Relaxed structures: Cmcm NiB(010) on Cmcm NbB(010)

5 cells of NiB(010) on 4 of NbB(010), with [201] along [001]; the film is strained by +0.0% and −3.2% in the plane and +1.6% along its normal. The learned potential PET-MAD placed the film on the substrate, for up to three pairs of terminations. DFT then relaxed up to 6 Å on each side of the interface, with the rest of the substrate held and the rest of the film rigid, and the same atoms of each slab alone.

The interface (54 B, 24 Nb and 30 Ni atoms), relaxed in r2SCAN+rVV10:
108
Lattice="6.3284 0 0 0 6.5845 0 0 0 35.84" pbc="T T F"
Nb 0.788 3.291 6.665
Nb 3.952 3.291 6.665
Nb 0.788 6.583 6.665
Nb 3.952 6.583 6.665
B 2.37 1.641 7.402
B 5.535 1.641 7.402
B 2.37 4.934 7.402
B 5.535 4.934 7.402
B 0.789 1.645 8.386
B 3.953 1.645 8.386
B 0.789 4.937 8.386
B 3.953 4.937 8.386
Nb 2.374 3.29 9.146
Nb 5.538 3.29 9.146
Nb 2.374 6.582 9.146
Nb 5.538 6.582 9.146
Nb 0.791 1.647 10.963
Nb 3.955 1.647 10.963
Nb 0.791 4.939 10.963
Nb 3.955 4.939 10.963
B 2.373 0 11.717
B 5.537 0 11.717
B 2.373 3.292 11.717
B 5.537 3.292 11.717
B 0.791 0 12.743
B 3.955 0 12.743
B 0.791 3.292 12.743
B 3.955 3.292 12.743
Nb 2.375 1.643 13.486
Nb 5.537 1.646 13.493
Nb 2.372 4.939 13.482
Nb 5.537 4.936 13.488
Nb 0.792 3.286 15.341
Nb 3.934 3.293 15.343
Nb 0.81 6.582 15.331
Nb 3.95 6.572 15.331
B 5.537 4.942 16.047
B 5.541 1.615 16.084
B 2.361 1.665 16.144
B 2.371 4.922 16.131
B 0.792 4.93 17.01
B 0.758 1.643 17.073
B 3.964 1.632 17.061
B 3.941 4.94 17.058
Nb 5.488 3.319 17.791
Nb 2.433 0.023 17.885
Nb 5.585 6.465 17.897
Nb 2.294 3.302 18.075
Ni 4.143 1.683 19.125
Ni 0.261 1.737 19.563
Ni 4.131 5.039 19.717
B 2.287 1.588 19.816
Ni 0.223 4.272 19.831
Ni 1.441 6.339 20.125
B 4.89 3.117 20.261
B 2.216 4.481 20.265
B 5.779 6.155 20.309
B 3.436 0.358 20.401
B 1.618 2.94 20.651
B 4.125 1.826 21.223
B 5.299 4.517 21.404
B 2.808 5.673 21.449
B 0.175 0.653 21.467
Ni 2.149 1.329 21.95
Ni 6.072 2.599 21.935
Ni 3.393 3.749 21.878
Ni 4.654 6.481 22.001
Ni 0.866 5.103 22.062
Ni 0.261 0.584 23.491
Ni 4.081 1.895 23.47
Ni 5.295 4.492 23.495
Ni 2.785 5.79 23.494
Ni 1.546 3.173 23.56
B 2.165 1.206 24.05
B 5.969 2.526 24.053
B 3.426 3.828 24.057
B 0.888 5.153 24.072
B 4.681 6.483 24.078
B 5.326 1.204 25.092
B 2.795 2.52 25.092
B 0.264 3.837 25.092
B 4.061 5.154 25.092
B 1.529 6.471 25.092
Ni 3.424 0.547 25.664
Ni 0.893 1.863 25.664
Ni 4.69 3.18 25.664
Ni 2.159 4.497 25.664
Ni 5.955 5.814 25.664
Ni 5.322 1.204 27.168
Ni 2.791 2.521 27.168
Ni 0.26 3.838 27.168
Ni 4.057 5.154 27.168
Ni 1.525 6.471 27.168
B 3.428 0.546 27.783
B 0.897 1.863 27.783
B 4.694 3.18 27.783
B 2.162 4.496 27.783
B 5.959 5.813 27.783
B 0.263 0.546 28.826
B 4.06 1.863 28.826
B 1.529 3.18 28.826
B 5.326 4.497 28.826
B 2.795 5.814 28.826
Ni 2.163 1.205 29.257
Ni 5.96 2.522 29.257
Ni 3.429 3.839 29.257
Ni 0.898 5.155 29.257
Ni 4.695 6.472 29.257

The strained slab of Cmcm NiB(010) alone (30 B and 30 Ni atoms), relaxed in r2SCAN+rVV10:
60
Lattice="6.3284 0 0 0 6.5845 0 0 0 22.4" pbc="T T F"
Ni 5.318 1.191 6.521
Ni 2.786 2.508 6.521
Ni 0.255 3.825 6.521
Ni 4.052 5.142 6.521
Ni 1.52 6.459 6.521
B 3.419 0.533 6.934
B 0.888 1.85 6.934
B 4.685 3.167 6.934
B 2.153 4.483 6.934
B 5.95 5.8 6.934
B 0.255 0.533 7.982
B 4.052 1.85 7.982
B 1.52 3.167 7.982
B 5.317 4.483 7.982
B 2.786 5.8 7.982
Ni 2.153 1.191 8.613
Ni 5.95 2.508 8.613
Ni 3.419 3.825 8.613
Ni 0.888 5.141 8.613
Ni 4.685 6.458 8.613
Ni 0.255 0.532 10.107
Ni 4.052 1.849 10.107
Ni 1.521 3.166 10.107
Ni 5.318 4.483 10.107
Ni 2.786 5.8 10.107
B 2.152 1.191 10.687
B 5.95 2.508 10.687
B 3.418 3.825 10.687
B 0.887 5.142 10.687
B 4.684 6.459 10.687
B 5.318 1.19 11.706
B 2.787 2.507 11.706
B 0.256 3.824 11.706
B 4.053 5.141 11.706
B 1.521 6.458 11.706
Ni 3.416 0.533 12.278
Ni 0.885 1.85 12.278
Ni 4.682 3.167 12.278
Ni 2.15 4.484 12.278
Ni 5.947 5.801 12.278
Ni 5.314 1.191 13.783
Ni 2.783 2.508 13.783
Ni 0.252 3.825 13.783
Ni 4.048 5.141 13.783
Ni 1.517 6.458 13.783
B 3.42 0.533 14.397
B 0.888 1.85 14.397
B 4.685 3.167 14.397
B 2.154 4.483 14.397
B 5.951 5.8 14.397
B 0.255 0.533 15.44
B 4.052 1.85 15.44
B 1.521 3.167 15.44
B 5.318 4.484 15.44
B 2.787 5.801 15.44
Ni 2.155 1.192 15.871
Ni 5.952 2.509 15.871
Ni 3.421 3.825 15.871
Ni 0.889 5.142 15.871
Ni 4.686 6.459 15.871
